Relaxed point defects in MoTa7N8 (P-62m)

Each is one defect in a periodic cell, named by the atoms that it adds and removes. Nearby atoms may have rearranged, and its site needn't be the most stable one. Unless it was free, the lattice is the bulk crystal's, which may come from another functional.

One interstitial H atom (HMo3N24Ta21), relaxed in r2SCAN with the lattice free:
49
Lattice="0.0038 0.0065 -5.7999 -10.4017 -0.0074 0.0068 -5.1945 9.0118 -0.0068" pbc="T T T"
Mo -7.788 4.462 -5.696
Ta -7.774 1.475 -4.368
Ta -2.571 1.495 -4.376
Ta -10.382 2.98 -4.368
Ta -5.158 2.984 -4.381
Ta -10.383 6 -4.381
Ta -5.161 6.005 -4.382
Ta -12.966 7.497 -4.376
Ta -7.766 7.508 -4.382
Ta -7.774 4.487 -3.016
N -11.399 1.759 -2.913
N -6.189 1.753 -2.923
N -8.792 2.723 -2.917
N -3.591 2.731 -2.922
Ta -12.966 4.482 -2.921
N -10.934 4.493 -2.923
N -5.717 4.485 -2.939
N -13.977 6.245 -2.921
N -8.804 6.266 -2.939
N -11.386 7.231 -2.922
N -6.182 7.243 -2.932
Ta -15.564 9.003 -2.928
N -13.518 8.995 -2.92
Ta -10.377 9 -2.928
N -8.344 9.005 -2.928
Ta -7.776 1.49 -1.465
Ta -2.576 1.493 -1.473
Ta -10.368 2.986 -1.465
Ta -5.173 2.995 -1.465
H -7.18 5.516 -1.452
Ta -10.366 5.993 -1.465
Ta -5.154 6.007 -1.487
Ta -12.965 7.492 -1.473
Ta -7.767 7.515 -1.487
N -11.399 1.744 -0.019
N -6.186 1.736 -0.018
N -8.801 2.707 -0.004
N -3.584 2.739 -0.026
Mo -12.975 4.486 -0.025
N -10.95 4.486 -0.018
N -5.739 4.485 -0.008
N -13.981 6.239 -0.032
N -8.793 6.248 -0.008
N -11.382 7.242 -0.026
N -6.185 7.238 -0.041
Ta -15.568 8.996 -0.026
N -13.531 8.988 -0.026
Mo -10.369 8.994 -0.031
N -8.347 8.999 -0.039
